Relaxed point defects in NiAlBe4 (P63mc)

Each is one defect in a periodic cell, named by the atoms that it adds and removes. Nearby atoms may have rearranged, and its site needn't be the most stable one. Unless it was free, the lattice is the bulk crystal's, which may come from another functional.

One interstitial H atom (Al6Be24HNi6), relaxed in r2SCAN with the lattice free:
37
Lattice="-0.0139 -0.008 7.0158 0.0103 7.3573 -0.0084 -6.3767 3.6697 0.0085" pbc="T T T"
Be -2.12 3.67 0.011
Be -4.247 7.353 0.011
Be 0.007 7.353 0.015
Ni 0.002 2.451 0.406
Ni -2.119 6.126 0.412
Ni -4.241 9.801 0.406
Be -1.06 0.62 1.746
Be -2.121 2.45 1.74
Be -3.185 4.281 1.744
Be -1.06 4.291 1.741
Be -4.25 6.126 1.744
Be -5.303 7.962 1.74
Be -3.179 7.961 1.741
Be -6.358 9.796 1.746
Be -5.314 4.282 1.751
Al -0.012 2.48 3.076
Al -2.117 6.127 3.082
Al -4.223 9.774 3.076
Be -2.13 3.673 3.516
Be -4.248 7.343 3.516
Be -0.061 7.314 3.505
Ni -4.141 4.959 3.828
Ni -2.104 1.209 3.924
Ni -6.37 8.598 3.924
H -5.417 4.222 4.424
Be -1.073 3.064 5.241
Be -4.248 8.563 5.241
Be -0.085 1.225 5.308
Be -3.188 3.041 5.254
Be -2.147 4.888 5.25
Be -5.325 6.743 5.254
Be -3.205 6.721 5.25
Be -1.095 6.717 5.279
Be -5.347 10.338 5.308
Al -4.252 4.895 6.643
Al -0.019 4.879 6.613
Al -2.149 8.569 6.613
